Relaxed structures from a DFT study of the aqueous cleavage of the P-O bond of [PH(O)(OH)-OPH(O)2]⁻ by water; 3 further explicit waters

They can include metastable forms and fragments. Learned potentials proposed many of the starting structures.

The reactants' complex (11 H, 9 O and 2 P atoms, charge -1, singlet), relaxed in B3LYP-D4 in a continuum of water:
22
pbc="F F F"
O 0.956 1.688 -0.813
P -0.409 2.126 -0.346
O -1.511 2.216 -1.36
O -0.951 1.123 0.807
P -0.335 0.246 2.037
O -0.732 -1.182 1.789
O 1.12 0.567 2.232
O 1.579 -0.736 -1.199
O -2.375 -0.247 -2.181
O 2.886 -1.028 1.005
O -0.641 -1.886 -0.832
H -0.277 3.339 0.336
H -1.079 0.767 3.101
H -2.111 0.666 -1.899
H 1.328 0.262 -1.092
H 2.137 -0.946 -0.367
H -0.752 -1.679 0.132
H -3.296 -0.343 -1.895
H 2.261 -0.464 1.54
H 2.838 -1.913 1.397
H -1.31 -1.325 -1.302
H 0.674 -1.252 -1.089

The products' complex (11 H, 9 O and 2 P atoms, charge -1, singlet), relaxed in B3LYP-D4 in a continuum of water:
22
pbc="F F F"
O 0.147 1.372 -2.138
P 0.918 1.861 -0.937
O -0.03 2.6 0.108
O 1.743 0.802 -0.213
P -0.457 -0.115 2.433
O -0.941 -1.495 2.021
O -1.194 1.048 1.804
O -0.839 -2.119 -0.413
O -1.951 -0.213 -1.72
O 1.644 -1.759 -0.971
O 1.112 0.032 2.191
H 1.756 2.91 -1.325
H -0.522 -0.041 3.827
H -0.501 1.99 0.779
H 0.151 -2.031 -0.669
H -1.325 -1.372 -0.927
H -2.57 0.274 -1.153
H -1.191 0.417 -1.883
H 1.735 -0.788 -0.761
H 1.839 -1.842 -1.917
H -0.898 -1.872 0.603
H 1.374 0.343 1.26

A reactant or product on its own (3 H, 5 O and 2 P atoms, charge -1, singlet), relaxed in B3LYP-D4 in a continuum of water:
10
pbc="F F F"
O 1.323 -0.963 0.851
P 1.256 0.539 0.726
O 1.378 1.404 1.929
O -0.224 0.869 0.034
P -1.28 -0.072 -0.711
O -2.677 0.34 -0.472
O -0.94 -1.532 -0.23
H 2.111 0.973 -0.291
H -0.922 0.001 -2.055
H -0.025 -1.56 0.218

A reactant or product on its own (3 H, 3 O and 1 P atoms, singlet), relaxed in B3LYP-D4 in a continuum of water:
7
pbc="F F F"
O -0.966 -1.351 -0.109
P 0.007 -0.252 0.06
O -0.49 1.004 0.891
O 0.426 0.526 -1.258
H 1.195 -0.675 0.658
H -0.907 0.79 1.745
H 0.735 -0.041 -1.987
